Relaxed surfaces of RbKNa2Bi2Si2C2O13 (P2)

Miller indices refer to the conventional cell with roughly a = 9.2 Å, b = 5.3 Å, c = 13.3 Å, beta = 102.8°. A slab's termination, or an adsorbate's site, needn't be the most stable one. Unless it was free, the lattice is the bulk crystal's, which may come from another functional.

A (001) slab (4 Bi, 4 C, 2 K, 4 Na, 26 O, 2 Rb and 4 Si atoms), relaxed in r2SCAN+rVV10:
46
Lattice="5.327 0 0 0 9.1687 0 0 0 27.3562" pbc="T T F"
Rb 5.324 9.105 7.919
K 2.655 4.525 8.282
O 2.674 0.185 8.777
O 1.543 2.116 8.837
O 0.005 4.737 8.761
C 5.296 6.021 8.847
O 4.199 6.665 8.817
C 2.638 1.469 8.858
O 3.771 2.115 8.869
O 1.103 6.664 8.879
Bi 5.116 3.033 10.538
Bi 2.445 7.639 10.532
O 3.504 4.433 11.076
O 0.856 9.039 11.086
O 4.389 1.576 12.089
O 1.738 6.166 12.087
Si 5.05 0.088 12.218
Si 2.387 4.674 12.22
O 1.217 3.558 12.32
O 3.887 8.133 12.305
Na 2.377 1.619 13.247
Na 5.043 6.194 13.239
O 0.56 0 13.678
O 3.232 4.584 13.678
Na 5.043 2.975 14.117
Na 2.377 7.55 14.109
O 1.217 5.611 15.036
O 3.887 1.036 15.051
Si 2.387 4.495 15.136
Si 5.05 9.081 15.138
O 1.738 3.002 15.269
O 4.389 7.592 15.267
O 0.856 0.129 16.27
O 3.504 4.736 16.28
Bi 2.445 1.529 16.824
Bi 5.116 6.136 16.819
O 1.103 2.505 18.477
O 4.199 2.504 18.539
C 5.296 3.147 18.509
O 1.543 7.053 18.519
O 3.771 7.054 18.487
C 2.638 7.7 18.498
O 0.005 4.432 18.595
O 2.674 8.983 18.579
K 2.655 4.644 19.074
Rb 5.324 0.063 19.437

A (001) slab (8 Bi, 8 C, 4 K, 8 Na, 52 O, 4 Rb and 8 Si atoms), relaxed in r2SCAN+rVV10 with the first 52 atoms held:
92
Lattice="5.327 0 0 0 9.1687 0 0 0 40.3024" pbc="T T F"
Na 2.365 1.611 13.237
Na 5.031 6.2 13.246
O 0.548 0 13.678
O 3.228 4.584 13.678
Na 5.031 2.969 14.111
Na 2.365 7.558 14.119
O 1.22 5.611 15.039
O 3.873 1.036 15.052
Si 2.384 4.489 15.135
Si 5.042 9.084 15.141
O 1.723 2.998 15.256
O 4.387 7.593 15.269
O 0.854 0.15 16.264
O 3.512 4.699 16.272
Bi 2.439 1.55 16.816
Bi 5.105 6.108 16.814
O 1.118 2.514 18.532
O 1.549 7.026 18.511
O 3.773 7.022 18.512
C 2.643 7.675 18.502
O 4.205 2.516 18.584
C 5.306 3.153 18.553
O 0.017 4.44 18.608
O 2.682 8.961 18.555
Rb 0.005 0.062 19.406
K 2.668 4.64 19.375
K 2.668 1.612 20.927
Rb 0.005 6.189 20.896
O 0.017 1.811 21.694
C 5.306 3.098 21.749
O 4.205 3.735 21.719
O 2.682 6.459 21.747
O 1.118 3.737 21.771
C 2.643 7.745 21.801
O 1.549 8.394 21.792
O 3.773 8.398 21.791
Bi 5.105 0.143 23.488
Bi 2.439 4.701 23.487
O 3.512 1.553 24.03
O 0.854 6.101 24.039
O 1.723 3.253 25.046
O 4.387 7.827 25.034
Si 2.384 1.763 25.167
Si 5.042 6.336 25.161
O 1.22 0.64 25.263
O 3.873 5.215 25.25
Na 5.031 3.282 26.192
Na 2.365 7.862 26.183
O 3.228 1.667 26.624
O 0.548 6.251 26.624
Na 5.031 0.052 27.057
Na 2.365 4.64 27.066
Rb 5.313 9.103 7.923
K 2.643 4.522 8.284
O 2.665 0.184 8.781
O 1.533 2.114 8.838
O 5.321 4.734 8.759
C 5.284 6.018 8.845
O 4.187 6.661 8.812
C 2.629 1.468 8.86
O 3.76 2.114 8.87
O 1.091 6.661 8.882
Bi 5.107 3.035 10.537
Bi 2.433 7.635 10.534
O 3.496 4.437 11.075
O 0.842 9.033 11.086
O 4.381 1.577 12.09
O 1.727 6.165 12.091
Si 5.037 0.087 12.218
Si 2.379 4.674 12.222
O 1.212 3.555 12.319
O 3.871 8.136 12.309
O 1.212 2.696 27.984
O 3.871 7.284 27.994
Si 2.379 1.578 28.081
Si 5.037 6.164 28.084
O 1.727 0.086 28.211
O 4.381 4.674 28.213
O 3.496 1.814 29.227
O 0.842 6.387 29.216
Bi 5.107 3.216 29.766
Bi 2.433 7.785 29.768
O 3.76 4.137 31.433
C 2.629 4.783 31.443
O 1.091 8.759 31.421
C 5.284 0.233 31.457
O 5.321 1.518 31.543
O 1.533 4.137 31.464
O 2.665 6.067 31.522
O 4.187 8.759 31.49
K 2.643 1.729 32.019
Rb 5.313 6.317 32.379
